Relaxed surfaces of ZnGe2Ru3 (Cmmm)

Miller indices refer to the conventional cell with roughly a = 12.7 Å, b = 4.2 Å, c = 3.0 Å. A slab's termination, or an adsorbate's site, needn't be the most stable one. Unless it was free, the lattice is the bulk crystal's, which may come from another functional.

A (100) slab (4 Ge, 6 Ru and 2 Zn atoms), relaxed in RPBE with the first 4 atoms held:
12
Lattice="3.0415 0 0 0 4.3168 0 0 0 25.2246" pbc="T T F"
Zn 0 0 11.568
Ru 1.521 2.158 11.568
Ge 0 2.158 13.656
Ru 1.521 0 13.807
Ge 0 0 7.176
Ru 1.521 2.158 7.375
Ru 1.521 0 9.364
Ge 0 2.158 9.461
Ru 1.521 2.158 15.738
Ge 0 0 15.902
Ru 1.521 0 17.858
Zn 0 2.158 18.163

A (100) slab with H added as an adsorbate (8 Ge, 1 H, 12 Ru and 4 Zn atoms), relaxed in RPBE with the first 16 atoms held:
25
Lattice="3.0415 4.3168 0 -3.0415 4.3168 0 0 0 25.2246" pbc="T T F"
Ge 0 0 5.926
Ge 0 4.317 5.926
Ru -1.521 2.158 6.125
Ru 1.521 2.158 6.125
Ru -1.521 4.317 8.114
Ru 1.521 4.317 8.114
Ge 0 2.158 8.211
Ge 0 6.475 8.211
Zn 0 0 10.318
Ru -1.521 2.158 10.318
Ru 1.521 2.158 10.318
Zn 0 4.317 10.318
Ge 0 2.158 12.406
Ge 0 6.475 12.406
Ru -1.521 4.317 12.557
Ru 1.521 4.317 12.557
Ru -1.521 2.161 14.497
Ru 1.521 2.161 14.497
Ge 0 4.327 14.625
Ge 0 8.632 14.672
Ru -1.488 4.315 16.646
Ru 1.488 4.315 16.646
Zn 0 2.159 16.938
Zn 0 6.487 16.942
H 0 0.149 17.601

A (100) slab with H added as an adsorbate (8 Ge, 1 H, 12 Ru and 4 Zn atoms), relaxed in RPBE with the first 16 atoms held:
25
Lattice="3.0415 4.3168 0 -3.0415 4.3168 0 0 0 25.2246" pbc="T T F"
Ge 0 0 5.926
Ge 0 4.317 5.926
Ru -1.521 2.158 6.125
Ru 1.521 2.158 6.125
Ru -1.521 4.317 8.114
Ru 1.521 4.317 8.114
Ge 0 2.158 8.211
Ge 0 6.475 8.211
Zn 0 0 10.318
Ru -1.521 2.158 10.318
Ru 1.521 2.158 10.318
Zn 0 4.317 10.318
Ge 0 2.158 12.406
Ge 0 6.475 12.406
Ru -1.521 4.317 12.557
Ru 1.521 4.317 12.557
Ru -1.521 2.192 14.509
Ru -1.521 6.442 14.509
Ge 0.041 4.317 14.641
Ge 3.001 4.317 14.641
Ru -1.521 4.317 16.607
Ru 1.521 4.317 16.61
Zn 0 2.158 16.982
Zn 0 6.475 16.982
H -1.521 4.317 18.24

A (100) slab with S added as an adsorbate (8 Ge, 12 Ru, 1 S and 4 Zn atoms), relaxed in RPBE with the first 16 atoms held:
25
Lattice="3.0415 4.3168 0 -3.0415 4.3168 0 0 0 25.2246" pbc="T T F"
Ge 0 0 5.926
Ge 0 4.317 5.926
Ru -1.521 2.158 6.125
Ru 1.521 2.158 6.125
Ru -1.521 4.317 8.114
Ru 1.521 4.317 8.114
Ge 0 2.158 8.211
Ge 0 6.475 8.211
Zn 0 0 10.318
Ru -1.521 2.158 10.318
Ru 1.521 2.158 10.318
Zn 0 4.317 10.318
Ge 0 2.158 12.406
Ge 0 6.475 12.406
Ru -1.521 4.317 12.557
Ru 1.521 4.317 12.557
Ru -1.521 2.158 14.535
Ru 1.521 2.158 14.535
Ge 0 4.317 14.589
Ge 0 0 14.666
Ru -1.52 4.317 16.684
Ru 1.52 4.317 16.684
Zn 0 2.231 16.958
Zn 0 6.403 16.958
S 0 0 18.373
